Relaxed structures: F-43m GaP(111)B on P63/mmc SrCuAs(0001)

8 cells of GaP(111)B on 6 of SrCuAs(0001), with [10-1] along [01-10]; the film is strained by −4.4% and −4.4% in the plane and +2.2% along its normal. The learned potential PET-MAD placed the film on the substrate, for up to three pairs of terminations. DFT then relaxed up to 6 Å on each side of the interface, with the rest of the substrate held and the rest of the film rigid, and the same atoms of each slab alone.

The interface (36 As, 36 Cu, 64 Ga, 64 P and 36 Sr atoms), relaxed in r2SCAN+rVV10:
236
Lattice="-6.363 -3.6737 0 6.363 -11.021 0 0 0 64" pbc="T T F"
Sr 0.06 -14.657 7.065
Sr -2.061 -10.983 7.065
Sr -4.182 -7.31 7.065
As 4.216 -9.81 8.743
As 2.095 -6.137 8.743
As -0.026 -2.463 8.743
Cu 2.063 -8.606 8.757
Cu -0.058 -4.932 8.757
Cu -2.179 -1.258 8.757
Cu 0.055 -12.213 8.895
As 0.007 -9.791 8.882
Cu -2.066 -8.54 8.895
As -2.114 -6.118 8.882
Cu -4.187 -4.866 8.895
As -4.235 -2.444 8.882
Sr 2.132 -11.014 10.926
Sr 0.011 -7.341 10.926
Sr -2.11 -3.667 10.926
Sr 4.231 -7.353 10.962
Sr 2.111 -3.68 10.962
Sr -0.011 -0.006 10.962
As 0 -12.245 13.056
Cu 0 -9.796 13.056
Cu 4.242 -9.796 13.056
As -2.121 -8.572 13.056
As 2.121 -8.572 13.056
Cu -2.121 -6.123 13.056
Cu 2.121 -6.123 13.056
As -4.242 -4.898 13.056
As 0 -4.898 13.056
Cu -4.242 -2.449 13.056
Cu 0 -2.449 13.056
As -2.121 -1.225 13.056
Sr 2.121 -11.021 15.184
Sr 0 -7.347 15.184
Sr 4.242 -7.347 15.184
Sr -2.121 -3.674 15.184
Sr 2.121 -3.674 15.184
Sr 0 0 15.184
Cu 0 -12.245 17.312
As 0 -9.796 17.312
As 4.242 -9.796 17.312
Cu -2.121 -8.572 17.312
Cu 2.121 -8.572 17.312
As -2.121 -6.123 17.312
As 2.121 -6.123 17.312
Cu -4.242 -4.898 17.312
Cu 0 -4.898 17.312
As -4.242 -2.449 17.312
As 0 -2.449 17.312
Cu -2.121 -1.225 17.312
Sr 2.121 -11.021 19.44
Sr 0 -7.347 19.44
Sr 4.242 -7.347 19.44
Sr -2.121 -3.674 19.44
Sr 2.121 -3.674 19.44
Sr 0 0 19.44
As 0 -12.245 21.569
Cu 0 -9.796 21.569
Cu 4.242 -9.796 21.569
As -2.121 -8.572 21.569
As 2.121 -8.572 21.569
Cu -2.121 -6.123 21.569
Cu 2.121 -6.123 21.569
As -4.242 -4.898 21.569
As 0 -4.898 21.569
Cu -4.242 -2.449 21.569
Cu 0 -2.449 21.569
As -2.121 -1.225 21.569
Sr 2.121 -11.021 23.697
Sr 0 -7.347 23.697
Sr 4.242 -7.347 23.697
Sr -2.121 -3.674 23.697
Sr 2.121 -3.674 23.697
Sr 0 0 23.697
Cu 0 -12.245 25.825
As 0 -9.796 25.825
As 4.242 -9.796 25.825
Cu -2.121 -8.572 25.825
Cu 2.121 -8.572 25.825
As -2.121 -6.123 25.825
As 2.121 -6.123 25.825
Cu -4.242 -4.898 25.825
Cu 0 -4.898 25.825
As -4.242 -2.449 25.825
As 0 -2.449 25.825
Cu -2.121 -1.225 25.825
Sr -4.22 -7.354 27.905
Sr 0.022 -7.346 27.931
Sr 2.106 -11.061 27.966
Sr -2.105 -10.991 27.957
Sr -6.288 -3.732 27.977
Sr -2.09 -3.672 27.961
Cu 4.311 -9.891 29.775
As 2.14 -8.54 29.862
As -2.072 -1.269 29.981
As -2.046 -8.58 30.076
Cu -2.123 -6.196 30.137
As 0.072 -4.918 30.065
Cu 0.109 -9.887 30.214
Cu 2.214 -6.052 30.21
As -4.175 -4.956 30.156
Cu 0.113 -2.468 30.233
Cu 2.139 -13.376 30.337
As -0.007 -12.295 30.286
Ga -4.109 -7.383 31.472
Sr 0.126 -7.383 32.13
Sr -2.022 -3.7 32.064
Sr 3.68 -9.392 32.381
Ga 1.102 -12.829 32.679
P -4.003 -7.433 33.975
P -0.839 -9.327 34.105
P -0.814 -1.94 34.094
P 2.363 -7.463 34.193
P -0.897 -5.554 34.218
P 2.267 -11.208 34.285
P -4.061 -3.631 34.26
P -0.66 -12.958 34.443
Ga -1.883 -7.479 35.026
Ga -5.077 -5.603 34.961
Ga 1.277 -5.573 35.016
Ga 4.514 -11.225 35.101
Ga -1.882 -11.062 35.137
Ga 1.215 -9.262 35.127
Ga -1.848 -3.681 35.215
Ga 1.388 -12.97 35.532
P -1.888 -7.458 37.414
P -5.027 -5.622 37.374
P 1.325 -5.598 37.405
P -1.878 -11.122 37.482
P 4.494 -11.112 37.455
P 1.315 -9.28 37.476
P -1.865 -3.781 37.527
P 1.328 -12.954 37.762
Ga -2.938 -9.276 38.337
Ga 3.43 -9.283 38.349
Ga 0.24 -7.425 38.308
Ga -2.939 -5.639 38.336
Ga 0.291 -3.771 38.326
Ga 0.22 -11.062 38.38
Ga -6.116 -3.85 38.352
Ga -2.857 -1.926 38.395
P 0.256 -11.122 40.694
P -2.925 -9.286 40.694
P 3.438 -9.286 40.694
P 0.256 -7.449 40.694
P -2.925 -5.612 40.694
P -6.107 -3.775 40.694
P 0.256 -3.775 40.694
P -2.925 -1.938 40.694
Ga -0.804 -12.959 41.555
Ga 2.378 -11.122 41.555
Ga -0.804 -9.285 41.555
Ga -3.985 -7.449 41.555
Ga 2.378 -7.449 41.555
Ga -0.804 -5.612 41.555
Ga -3.985 -3.775 41.555
Ga -0.804 -1.938 41.555
P -0.804 -12.959 43.9
P 2.377 -11.122 43.9
P -0.804 -9.286 43.9
P -3.986 -7.449 43.9
P 2.377 -7.449 43.9
P -0.804 -5.612 43.9
P -3.986 -3.775 43.9
P -0.804 -1.938 43.9
Ga 1.317 -12.959 44.76
Ga -1.864 -11.122 44.76
Ga 4.499 -11.122 44.76
Ga 1.317 -9.285 44.76
Ga -1.864 -7.449 44.76
Ga -5.046 -5.612 44.76
Ga 1.317 -5.612 44.76
Ga -1.864 -3.775 44.76
P 1.317 -12.959 47.105
P -1.865 -11.122 47.105
P 4.498 -11.122 47.105
P 1.317 -9.286 47.105
P -1.865 -7.449 47.105
P -5.046 -5.612 47.105
P 1.317 -5.612 47.105
P -1.865 -3.775 47.105
Ga 0.257 -11.122 47.966
Ga -2.925 -9.285 47.966
Ga 3.438 -9.285 47.966
Ga 0.257 -7.449 47.966
Ga -2.925 -5.612 47.966
Ga -6.106 -3.775 47.966
Ga 0.257 -3.775 47.966
Ga -2.925 -1.938 47.966
P 0.256 -11.122 50.311
P -2.925 -9.286 50.311
P 3.438 -9.286 50.311
P 0.256 -7.449 50.311
P -2.925 -5.612 50.311
P -6.107 -3.775 50.311
P 0.256 -3.775 50.311
P -2.925 -1.938 50.311
Ga -0.804 -12.959 51.172
Ga 2.378 -11.122 51.172
Ga -0.804 -9.285 51.172
Ga -3.985 -7.449 51.172
Ga 2.378 -7.449 51.172
Ga -0.804 -5.612 51.172
Ga -3.985 -3.775 51.172
Ga -0.804 -1.938 51.172
P -0.795 -12.973 53.498
P 2.379 -11.124 53.536
P -0.795 -9.273 53.497
P -3.985 -7.45 53.536
P 2.366 -7.449 53.498
P -0.795 -5.626 53.498
P -3.997 -3.775 53.498
P -0.795 -1.926 53.497
Ga -1.861 -11.123 54.296
Ga -1.861 -3.776 54.296
Ga 1.314 -12.972 54.41
Ga 4.513 -11.124 54.41
Ga 1.315 -9.274 54.408
Ga -1.85 -7.45 54.41
Ga -5.048 -5.6 54.408
Ga 1.314 -5.625 54.41
P -1.865 -11.124 56.689
P -1.865 -3.776 56.689
P 1.152 -13.245 56.791
P 4.824 -11.13 56.789
P 1.159 -9.008 56.789
P -1.539 -7.456 56.789
P 1.152 -5.897 56.791
P -5.204 -5.334 56.789
Ga 0.416 -11.125 56.915
Ga 3.364 -9.427 56.913
Ga -3.008 -9.152 56.914
Ga -2.999 -5.753 56.913
Ga 0.416 -3.778 56.915
Ga -3.008 -1.804 56.914

The strained slab of F-43m GaP(111)B alone (64 Ga and 64 P atoms), relaxed in r2SCAN+rVV10:
128
Lattice="-6.363 -3.6737 0 6.363 -11.021 0 0 0 38.4" pbc="T T F"
Ga 1.369 -12.981 7.283
Ga 1.369 -5.634 7.283
P -0.754 -9.305 8.032
P -0.754 -1.958 8.032
P -0.655 -12.982 8.543
P 2.381 -11.229 8.543
P -3.982 -7.555 8.543
P 2.386 -7.397 8.527
P -0.655 -5.634 8.543
P -3.977 -3.723 8.527
Ga 4.628 -11.278 9.169
Ga -1.732 -11.007 9.167
Ga 1.209 -9.309 9.168
Ga -1.735 -7.605 9.169
Ga -5.154 -5.635 9.167
Ga -1.732 -3.66 9.167
Ga 1.375 -12.992 9.79
Ga 1.375 -5.645 9.79
P -1.812 -11.148 11.582
P 4.55 -11.142 11.584
P 1.372 -9.31 11.582
P -1.813 -7.469 11.584
P -4.991 -5.636 11.582
P -1.812 -3.801 11.582
P 1.372 -12.986 12.006
P 1.372 -5.639 12.006
Ga 3.49 -9.308 12.499
Ga -2.873 -5.634 12.499
Ga 0.266 -11.07 12.555
Ga -2.78 -9.309 12.557
Ga 0.264 -7.552 12.557
Ga -6.099 -3.878 12.557
Ga 0.266 -3.723 12.555
Ga -2.78 -1.962 12.557
P 0.311 -11.146 14.89
P -2.87 -9.309 14.89
P 3.493 -9.309 14.89
P 0.311 -7.473 14.89
P -2.87 -5.636 14.89
P -6.052 -3.799 14.89
P 0.311 -3.799 14.89
P -2.87 -1.962 14.89
Ga -0.749 -12.983 15.751
Ga 2.433 -11.146 15.751
Ga -0.749 -9.309 15.751
Ga -3.93 -7.472 15.751
Ga 2.433 -7.472 15.751
Ga -0.749 -5.636 15.751
Ga -3.93 -3.799 15.751
Ga -0.749 -1.962 15.751
P -0.749 -12.983 18.096
P 2.432 -11.146 18.096
P -0.749 -9.309 18.096
P -3.931 -7.473 18.096
P 2.432 -7.473 18.096
P -0.749 -5.636 18.096
P -3.931 -3.799 18.096
P -0.749 -1.962 18.096
Ga 1.372 -12.983 18.957
Ga -1.809 -11.146 18.957
Ga 4.554 -11.146 18.957
Ga 1.372 -9.309 18.957
Ga -1.809 -7.472 18.957
Ga -4.991 -5.636 18.957
Ga 1.372 -5.636 18.957
Ga -1.809 -3.799 18.957
P 1.372 -12.983 21.302
P -1.81 -11.146 21.302
P 4.553 -11.146 21.302
P 1.372 -9.309 21.302
P -1.81 -7.473 21.302
P -4.991 -5.636 21.302
P 1.372 -5.636 21.302
P -1.81 -3.799 21.302
Ga 0.312 -11.146 22.162
Ga -2.87 -9.309 22.162
Ga 3.493 -9.309 22.162
Ga 0.312 -7.472 22.162
Ga -2.87 -5.636 22.162
Ga -6.051 -3.799 22.162
Ga 0.312 -3.799 22.162
Ga -2.87 -1.962 22.162
P 0.311 -11.146 24.507
P -2.87 -9.309 24.507
P 3.493 -9.309 24.507
P 0.311 -7.473 24.507
P -2.87 -5.636 24.507
P -6.052 -3.799 24.507
P 0.311 -3.799 24.507
P -2.87 -1.962 24.507
Ga -0.749 -12.983 25.368
Ga 2.433 -11.146 25.368
Ga -0.749 -9.309 25.368
Ga -3.93 -7.472 25.368
Ga 2.433 -7.472 25.368
Ga -0.749 -5.636 25.368
Ga -3.93 -3.799 25.368
Ga -0.749 -1.962 25.368
P -0.74 -12.997 27.694
P 2.433 -11.148 27.732
P -0.74 -9.297 27.693
P -3.93 -7.474 27.732
P 2.421 -7.473 27.694
P -0.74 -5.65 27.694
P -3.942 -3.799 27.694
P -0.74 -1.95 27.693
Ga -1.806 -11.147 28.492
Ga -1.806 -3.799 28.492
Ga 1.369 -12.996 28.607
Ga 4.568 -11.148 28.606
Ga 1.37 -9.297 28.604
Ga -1.795 -7.474 28.606
Ga -4.993 -5.624 28.604
Ga 1.369 -5.649 28.607
P -1.81 -11.148 30.886
P -1.81 -3.8 30.886
P 1.207 -13.269 30.987
P 4.879 -11.154 30.986
P 1.214 -9.031 30.985
P -1.484 -7.48 30.986
P 1.207 -5.921 30.987
P -5.149 -5.358 30.985
Ga 0.472 -11.149 31.111
Ga 3.419 -9.45 31.109
Ga -2.953 -9.175 31.11
Ga -2.944 -5.777 31.109
Ga 0.471 -3.802 31.111
Ga -2.953 -1.828 31.11

The interface (36 As, 36 Cu, 64 Ga, 64 P and 36 Sr atoms), relaxed in r2SCAN+rVV10:
236
Lattice="-6.363 -3.6737 0 6.363 -11.021 0 0 0 67.2" pbc="T T F"
Sr 0.06 -14.657 7.394
Sr -2.061 -10.983 7.394
Sr -4.182 -7.31 7.394
As 4.216 -9.81 9.071
Cu 2.063 -8.606 9.086
As 2.095 -6.137 9.071
Cu -0.058 -4.932 9.086
As -0.026 -2.463 9.071
Cu -2.179 -1.258 9.086
Cu 0.055 -12.213 9.224
As 0.007 -9.791 9.21
Cu -2.066 -8.54 9.224
As -2.114 -6.118 9.21
Cu -4.187 -4.866 9.224
As -4.235 -2.444 9.21
Sr 2.132 -11.014 11.254
Sr 4.231 -7.353 11.29
Sr 0.011 -7.341 11.254
Sr -2.11 -3.667 11.254
Sr 2.111 -3.68 11.29
Sr -0.011 -0.006 11.29
As 0 -12.245 13.385
Cu 0 -9.796 13.385
Cu 4.242 -9.796 13.385
As -2.121 -8.572 13.385
As 2.121 -8.572 13.385
Cu -2.121 -6.123 13.385
Cu 2.121 -6.123 13.385
As -4.242 -4.898 13.385
As 0 -4.898 13.385
Cu -4.242 -2.449 13.385
Cu 0 -2.449 13.385
As -2.121 -1.225 13.385
Sr 2.121 -11.021 15.513
Sr 0 -7.347 15.513
Sr 4.242 -7.347 15.513
Sr -2.121 -3.674 15.513
Sr 2.121 -3.674 15.513
Sr 0 0 15.513
Cu 0 -12.245 17.641
As 0 -9.796 17.641
As 4.242 -9.796 17.641
Cu -2.121 -8.572 17.641
Cu 2.121 -8.572 17.641
As -2.121 -6.123 17.641
As 2.121 -6.123 17.641
Cu -4.242 -4.898 17.641
Cu 0 -4.898 17.641
As -4.242 -2.449 17.641
As 0 -2.449 17.641
Cu -2.121 -1.225 17.641
Sr 2.121 -11.021 19.769
Sr 0 -7.347 19.769
Sr 4.242 -7.347 19.769
Sr -2.121 -3.674 19.769
Sr 2.121 -3.674 19.769
Sr 0 0 19.769
As 0 -12.245 21.897
Cu 0 -9.796 21.897
Cu 4.242 -9.796 21.897
As -2.121 -8.572 21.897
As 2.121 -8.572 21.897
Cu -2.121 -6.123 21.897
Cu 2.121 -6.123 21.897
As -4.242 -4.898 21.897
As 0 -4.898 21.897
Cu -4.242 -2.449 21.897
Cu 0 -2.449 21.897
As -2.121 -1.225 21.897
Sr 2.121 -11.021 24.025
Sr 0 -7.347 24.025
Sr 4.242 -7.347 24.025
Sr -2.121 -3.674 24.025
Sr 2.121 -3.674 24.025
Sr 0 0 24.025
Cu 0 -12.245 26.153
As 0 -9.796 26.153
As 4.242 -9.796 26.153
Cu -2.121 -8.572 26.153
Cu 2.121 -8.572 26.153
As -2.121 -6.123 26.153
As 2.121 -6.123 26.153
Cu -4.242 -4.898 26.153
Cu 0 -4.898 26.153
As -4.242 -2.449 26.153
As 0 -2.449 26.153
Cu -2.121 -1.225 26.153
Sr 2.129 -10.999 28.293
Sr 0.012 -7.336 28.318
Sr 4.22 -7.334 28.35
Sr -2.099 -3.68 28.298
Sr -0.031 -0.019 28.315
Sr 2.115 -3.698 28.351
As -0.015 -12.246 30.285
As -4.258 -4.912 30.28
Cu -4.259 -2.462 30.327
Cu -0.005 -9.766 30.429
As -2.09 -8.548 30.423
Cu -2.105 -6.134 30.437
As -2.13 -1.239 30.432
Cu 4.291 -9.766 30.542
As 2.11 -8.558 30.465
As -0.009 -4.91 30.477
Cu 2.204 -6.065 30.595
Cu 0.044 -2.43 30.561
Sr 2.005 -11.127 32.41
Sr -2.348 -3.744 32.484
Sr 0.161 -7.253 32.696
P 2.853 -5.659 34.504
P -0.143 -10.825 34.643
P -3.563 -5.781 34.586
P 2.917 -9.314 34.691
P -0.333 -4.153 34.695
P 2.807 -12.994 34.776
Ga -1.39 -9.01 35.571
Ga 4.939 -8.771 35.622
Ga 1.779 -3.929 35.579
Ga -1.463 -6.018 35.667
Ga 1.864 -11.071 35.798
Ga 2.165 -7.412 35.762
Ga -4.222 -3.958 35.75
Ga -1.533 -2.525 35.752
P -1.376 -9.323 37.947
P 5.051 -9.323 37.921
P 1.817 -7.507 38.039
P -1.386 -5.728 38.008
P -4.568 -3.863 38.033
P 1.824 -3.87 37.953
P -1.34 -2.009 38.003
P 1.843 -11.165 38.087
Ga 0.773 -13.011 38.875
Ga 3.981 -11.154 38.85
Ga 0.719 -9.339 38.873
Ga -2.446 -7.54 38.895
Ga 3.969 -7.497 38.859
Ga 0.739 -5.66 38.867
Ga -2.416 -3.867 38.867
Ga 0.785 -2.068 38.873
P 0.764 -13.03 41.214
P 3.946 -11.193 41.214
P 0.764 -9.356 41.214
P -2.417 -7.52 41.214
P 3.946 -7.52 41.214
P 0.764 -5.683 41.214
P -2.417 -3.846 41.214
P 0.764 -2.009 41.214
Ga -0.296 -11.193 42.075
Ga 2.886 -9.356 42.075
Ga -0.296 -7.519 42.075
Ga -3.477 -5.683 42.075
Ga 2.886 -5.683 42.075
Ga -0.296 -3.846 42.075
Ga -3.477 -2.009 42.075
Ga -0.296 -0.172 42.075
P -0.296 -11.193 44.42
P 2.885 -9.356 44.42
P -0.296 -7.52 44.42
P -3.478 -5.683 44.42
P 2.885 -5.683 44.42
P -0.296 -3.846 44.42
P -3.478 -2.009 44.42
P -0.296 -0.172 44.42
Ga 1.825 -11.193 45.28
Ga -1.356 -9.356 45.28
Ga 5.007 -9.356 45.28
Ga 1.825 -7.519 45.28
Ga -1.356 -5.683 45.28
Ga -4.538 -3.846 45.28
Ga 1.825 -3.846 45.28
Ga -1.356 -2.009 45.28
P 1.825 -11.193 47.626
P -1.357 -9.356 47.626
P 5.006 -9.356 47.626
P 1.825 -7.52 47.626
P -1.357 -5.683 47.626
P -4.538 -3.846 47.626
P 1.825 -3.846 47.626
P -1.357 -2.009 47.626
Ga 0.765 -13.03 48.486
Ga 3.946 -11.193 48.486
Ga 0.765 -9.356 48.486
Ga -2.417 -7.519 48.486
Ga 3.946 -7.519 48.486
Ga 0.765 -5.683 48.486
Ga -2.417 -3.846 48.486
Ga 0.765 -2.009 48.486
P 0.764 -13.03 50.831
P 3.946 -11.193 50.831
P 0.764 -9.356 50.831
P -2.417 -7.52 50.831
P 3.946 -7.52 50.831
P 0.764 -5.683 50.831
P -2.417 -3.846 50.831
P 0.764 -2.009 50.831
Ga -0.296 -11.193 51.692
Ga 2.886 -9.356 51.692
Ga -0.296 -7.519 51.692
Ga -3.477 -5.683 51.692
Ga 2.886 -5.683 51.692
Ga -0.296 -3.846 51.692
Ga -3.477 -2.009 51.692
Ga -0.296 -0.172 51.692
P 2.8 -13.031 54.022
P -0.255 -11.264 54.022
P 6.109 -11.121 54.023
P -0.254 -7.447 54.023
P 2.8 -5.684 54.022
P -0.255 -3.917 54.022
P 2.887 -9.358 54.076
P -3.476 -5.685 54.076
Ga -1.356 -9.355 54.498
Ga -1.356 -2.008 54.498
Ga 1.841 -11.167 55.008
Ga 4.977 -9.356 55.01
Ga 1.843 -7.549 55.007
Ga -1.386 -5.683 55.01
Ga -4.52 -3.875 55.007
Ga 1.841 -3.82 55.008
P -1.366 -9.364 56.708
P -1.366 -2.016 56.708
P 1.876 -11.104 57.455
P 4.9 -9.359 57.457
P 1.871 -7.611 57.454
P -1.463 -5.685 57.457
P -4.492 -3.937 57.454
P 1.876 -3.756 57.455
Ga 0.762 -13.03 57.669
Ga 0.761 -5.683 57.669
Ga 4.12 -11.498 58.177
Ga 0.413 -9.358 58.167
Ga -2.243 -7.824 58.177
Ga 4.114 -7.224 58.179
Ga -2.249 -3.551 58.179
Ga 0.413 -2.011 58.167
P -1.356 -9.363 59.857
P -1.356 -2.015 59.857

The strained slab of F-43m GaP(111)B alone (64 Ga and 64 P atoms), relaxed in r2SCAN+rVV10:
128
Lattice="-6.363 -3.6737 0 6.363 -11.021 0 0 0 38.4" pbc="T T F"
P 2.842 -12.946 6.612
P -0.203 -11.176 6.607
P 2.835 -9.424 6.607
P -3.527 -5.75 6.606
P 2.842 -5.599 6.61
P -0.202 -3.83 6.606
Ga 1.827 -11.185 7.717
Ga -1.558 -9.696 7.67
Ga 4.804 -8.993 7.661
Ga 2.229 -7.51 7.67
Ga -1.559 -5.32 7.661
Ga -4.133 -3.837 7.67
Ga 1.827 -3.838 7.716
Ga -1.558 -2.35 7.67
P 1.828 -11.186 10.032
P 5.026 -9.379 9.971
P -1.334 -9.313 9.976
P 1.787 -7.512 9.977
P -1.337 -5.705 9.972
P -4.576 -3.839 9.977
P 1.828 -3.839 10.032
P -1.334 -1.966 9.976
Ga 3.947 -7.509 10.821
Ga -2.416 -3.835 10.821
Ga 0.771 -13.01 10.863
Ga 3.936 -11.183 10.863
Ga 0.774 -9.361 10.864
Ga -2.427 -7.509 10.863
Ga 0.771 -5.663 10.863
Ga 0.773 -2.014 10.864
P 0.768 -13.023 13.196
P 3.949 -11.186 13.196
P 0.768 -9.349 13.196
P -2.414 -7.512 13.196
P 3.949 -7.512 13.196
P 0.768 -5.676 13.196
P -2.414 -3.839 13.196
P 0.768 -2.002 13.196
Ga 2.889 -13.023 14.057
Ga -0.292 -11.186 14.057
Ga 6.071 -11.186 14.057
Ga 2.889 -9.349 14.057
Ga -0.292 -7.512 14.057
Ga -3.474 -5.675 14.057
Ga 2.889 -5.675 14.057
Ga -0.292 -3.838 14.057
P 2.889 -13.023 16.402
P -0.293 -11.186 16.402
P 6.07 -11.186 16.402
P 2.889 -9.349 16.402
P -0.293 -7.512 16.402
P -3.474 -5.676 16.402
P 2.889 -5.676 16.402
P -0.293 -3.839 16.402
Ga 1.829 -11.186 17.262
Ga -1.353 -9.349 17.262
Ga 5.01 -9.349 17.262
Ga 1.829 -7.512 17.262
Ga -1.353 -5.675 17.262
Ga -4.534 -3.838 17.262
Ga 1.829 -3.838 17.262
Ga -1.353 -2.002 17.262
P 1.828 -11.186 19.608
P -1.353 -9.349 19.608
P 5.01 -9.349 19.608
P 1.828 -7.512 19.608
P -1.353 -5.676 19.608
P -4.535 -3.839 19.608
P 1.828 -3.839 19.608
P -1.353 -2.002 19.608
Ga 0.768 -13.023 20.468
Ga 3.95 -11.186 20.468
Ga 0.768 -9.349 20.468
Ga -2.413 -7.512 20.468
Ga 3.95 -7.512 20.468
Ga 0.768 -5.675 20.468
Ga -2.413 -3.838 20.468
Ga 0.768 -2.002 20.468
P 0.768 -13.023 22.813
P 3.949 -11.186 22.813
P 0.768 -9.349 22.813
P -2.414 -7.512 22.813
P 3.949 -7.512 22.813
P 0.768 -5.676 22.813
P -2.414 -3.839 22.813
P 0.768 -2.002 22.813
Ga 2.889 -13.023 23.674
Ga -0.292 -11.186 23.674
Ga 6.071 -11.186 23.674
Ga 2.889 -9.349 23.674
Ga -0.292 -7.512 23.674
Ga -3.474 -5.675 23.674
Ga 2.889 -5.675 23.674
Ga -0.292 -3.838 23.674
P 2.804 -13.024 26.003
P -0.252 -11.257 26.004
P 6.112 -11.114 26.005
P -0.251 -7.44 26.005
P 2.804 -5.677 26.003
P -0.252 -3.91 26.004
P 2.89 -9.351 26.058
P -3.473 -5.678 26.058
Ga -1.353 -9.348 26.48
Ga -1.353 -2 26.48
Ga 1.845 -11.16 26.989
Ga 4.98 -9.349 26.991
Ga 1.846 -7.541 26.989
Ga -1.383 -5.676 26.991
Ga -4.517 -3.868 26.989
Ga 1.845 -3.813 26.989
P -1.362 -9.356 28.69
P -1.362 -2.009 28.69
P 1.879 -11.097 29.436
P 4.903 -9.352 29.439
P 1.874 -7.604 29.436
P -1.46 -5.678 29.439
P -4.489 -3.93 29.436
P 1.879 -3.749 29.436
Ga 0.765 -13.023 29.651
Ga 0.765 -5.675 29.651
Ga 0.417 -9.351 30.149
Ga 0.417 -2.004 30.149
Ga 4.124 -11.491 30.159
Ga -2.239 -7.817 30.159
Ga 4.118 -7.217 30.16
Ga -2.245 -3.543 30.16
P -1.352 -9.355 31.839
P -1.352 -2.008 31.839
